Relaxed crystal structures

Zn2(PO4)(OH) (Pnnm), relaxed in r2SCAN+rVV10:
{"group": "Pnnm", "cell": {"a": 7.969, "b": 8.295, "c": 5.951}, "sites": [["Zn", "4e", 0, 0, 0.247], ["Zn", "4g", 0.1372, 0.3642, 0], ["H", "4g", 0.2294, 0.0819, 0], ["P", "4g", 0.2513, 0.7422, 0], ["O", "4g", 0.114, 0.6102, 0], ["O", "4g", 0.1168, 0.1252, 0], ["O", "4g", 0.4218, 0.6518, 0], ["O", "8h", 0.2324, 0.8507, 0.2092]]}

CuZn(OH)4 (Pc), relaxed in r2SCAN+rVV10:
{"group": "Pc", "cell": {"a": 2.954, "b": 10.058, "c": 6.275, "beta": 117.56}, "sites": [["Cu", "2a", 0, 0.0868, 0], ["Zn", "2a", 0.3066, 0.4219, 0.5403], ["O", "2a", 0.3851, 0.0233, 0.3844], ["O", "2a", 0.558, 0.2154, 0.0525], ["O", "2a", 0.6532, 0.4627, 0.8953], ["O", "2a", 0.8016, 0.281, 0.5312], ["H", "2a", 0.4796, 0.1122, 0.4546], ["H", "2a", 0.6689, 0.373, 0.9623], ["H", "2a", 0.692, 0.2328, 0.2247], ["H", "2a", 0.9998, 0.2442, 0.6909]]}

Zn(OH)2 (Pna21), relaxed in r2SCAN+rVV10:
{"group": "Pna2_1", "cell": {"a": 10.188, "b": 3.013, "c": 5.461}, "sites": [["Zn", "4a", 0.1725, 0.1196, 0], ["O", "4a", 0.0348, 0.6234, 0.0013], ["O", "4a", 0.2136, 0.1252, 0.3613], ["H", "4a", 0.0074, 0.5791, 0.1705], ["H", "4a", 0.1237, 0.1675, 0.4247]]}

Zn(OH)2·H2O (Pna21), relaxed in r2SCAN+rVV10:
{"group": "Pna2_1", "cell": {"a": 16.368, "b": 2.999, "c": 5.257}, "sites": [["Zn", "4a", 0.2043, 0.5279, 0], ["O", "4a", 0.1233, 0.02, -0.0628], ["O", "4a", 0.2183, 0.5415, 0.3796], ["O", "4a", 0.0562, 0.764, 0.5133], ["H", "4a", 0.0789, 0.0293, 0.0582], ["H", "4a", 0.162, 0.5872, 0.4369], ["H", "4a", 0.0786, 0.846, 0.6858], ["H", "4a", 1.0351, 0.4634, 0.5284]]}

Zn(OH)2·H2O (Pna21), relaxed in r2SCAN+rVV10:
{"group": "Pna2_1", "cell": {"a": 15.948, "b": 3.099, "c": 4.811}, "sites": [["Zn", "4a", 0.2046, 0.3852, 0], ["O", "4a", 0.122, 0.8981, -0.0468], ["O", "4a", 0.2124, 0.3737, 0.4268], ["O", "4a", 0.0504, 0.6896, 0.4683], ["H", "4a", 0.092, 0.8657, 0.1295], ["H", "4a", 0.1528, 0.3759, 0.4706], ["H", "4a", 0.0674, 0.8056, 0.6519], ["H", "4a", 0.9899, 0.7108, 0.4587]]}

Zn(OH)2 (P21), relaxed in r2SCAN+rVV10:
{"group": "P2_1", "cell": {"a": 5.141, "b": 5.467, "c": 3.015, "beta": 99}, "sites": [["Zn", "2a", 0.3436, 0, 0.1948], ["O", "2a", 0.0664, 0.0033, 0.6387], ["O", "2a", 0.4294, 0.3598, 0.2493], ["H", "2a", 0.0139, 0.1731, 0.5814], ["H", "2a", 0.2496, 0.4244, 0.2464]]}

CuZn(OH)4 (P21), relaxed in r2SCAN+rVV10:
{"group": "P2_1", "cell": {"a": 5.117, "b": 5.549, "c": 5.914, "beta": 98.89}, "sites": [["Cu", "2a", 0.3307, -0.035, 0.0955], ["Zn", "2a", 0.3483, 0.014, 0.6], ["O", "2a", 0.0745, 0.0154, 0.3117], ["O", "2a", 0.0651, 0.0048, 0.8221], ["O", "2a", 0.4452, 0.3609, 0.1221], ["O", "2a", 0.4267, 0.3698, 0.6282], ["H", "2a", 0.0287, 0.1841, 0.2798], ["H", "2a", 0.0079, 0.1718, 0.8076], ["H", "2a", 0.2646, 0.4242, 0.1027], ["H", "2a", 0.2496, 0.4364, 0.6367]]}
